Relaxed structures: P63/mmc TaS2(0001) on R-3 La4Ti3O12(0001)

3 cells of TaS2(0001) on 1 of La4Ti3O12(0001), with [01-10] along [1-210]; the film is strained by −3.5% and −3.5% in the plane and +2.9% along its normal. The learned potential PET-MAD placed the film on the substrate, for up to three pairs of terminations. DFT then relaxed up to 6 Å on each side of the interface, with the rest of the substrate held and the rest of the film rigid, and the same atoms of each slab alone.

The interface (12 La, 36 O, 12 S, 6 Ta and 9 Ti atoms), relaxed in r2SCAN+rVV10:
75
Lattice="5.5496 0 0 -2.7748 4.8061 0 0 0 50.4" pbc="T T F"
O 3.93 0.423 7.207
O 1.173 1.196 7.209
La 0 3.211 7.178
O 3.224 3.193 7.208
Ti 2.774 1.603 7.988
La 5.548 0.001 9.116
O -1.185 2.112 9.328
O 1.534 2.727 9.321
O -0.358 4.768 9.319
Ti 0 3.204 10.459
O 0.339 1.615 11.513
O -1.54 3.713 11.516
O 1.22 4.294 11.505
La 2.775 1.602 11.612
Ti 0 0 12.796
O 1.602 0.502 13.611
O 4.314 1.136 13.611
O 2.409 3.168 13.611
La 0 3.204 13.913
La 2.775 1.602 15.611
O 0.366 1.638 15.914
O -1.539 3.67 15.914
O 1.173 4.304 15.914
Ti 0 0 16.729
La 0 3.204 17.913
O 1.549 0.525 18.03
O 4.321 1.079 18.03
O 2.454 3.202 18.03
Ti 2.775 1.602 19.109
O 3.095 0.002 20.189
O 1.229 2.125 20.189
O 4.001 2.679 20.189
La 0 0 20.306
Ti 0 3.204 21.489
O -0.366 1.566 22.305
O 1.602 3.706 22.305
O -1.235 4.34 22.305
La 2.775 1.602 22.607
La 0 0 24.305
O 3.141 0.036 24.608
O 1.236 2.068 24.608
O 3.948 2.702 24.608
Ti 0 3.204 25.423
La 2.775 1.601 26.614
O -0.326 1.592 26.714
O 1.556 3.723 26.716
O -1.228 4.287 26.718
Ti 2.774 4.805 27.776
O 4.01 0.491 28.889
O 1.194 1.086 28.89
O 3.117 3.227 28.892
La -0.001 3.203 29.084
Ti 2.773 1.601 30.215
O 2.325 0.013 31.013
O 4.372 2.003 31.015
O 1.625 2.781 31.017
La 2.774 4.804 31.124
S 0.922 1.597 33.875
S 3.7 3.198 33.876
S 0.922 4.802 33.876
Ta 2.774 1.604 35.463
Ta 0.003 3.204 35.461
Ta -2.774 4.805 35.486
S 0.926 1.603 37.06
S 3.703 3.197 37.058
S 0.919 4.805 37.058
S 1.859 0.011 40.007
S -0.916 1.613 40.007
S 1.859 3.215 40.007
Ta 0.006 0.011 41.59
Ta 2.781 1.613 41.59
Ta 0.006 3.215 41.59
S 1.859 0.011 43.185
S -0.916 1.613 43.185
S 1.859 3.215 43.185

The strained slab of P63/mmc TaS2(0001) alone (12 S and 6 Ta atoms), relaxed in r2SCAN+rVV10:
18
Lattice="5.5496 0 0 -2.7748 4.8061 0 0 0 22.4" pbc="T T F"
S 0.907 1.59 6.54
S 3.682 3.192 6.54
S 0.907 4.794 6.54
Ta 2.76 1.597 8.135
Ta -0.015 3.199 8.135
Ta 2.761 4.801 8.135
S 0.909 1.595 9.721
S 3.683 3.196 9.721
S 0.909 4.798 9.721
S 4.6 1.599 12.703
S 1.825 3.201 12.703
S -0.949 4.803 12.703
Ta 2.748 1.599 14.287
Ta -0.027 3.201 14.287
Ta 2.748 4.803 14.287
S 4.6 1.599 15.882
S 1.825 3.201 15.882
S -0.949 4.803 15.882
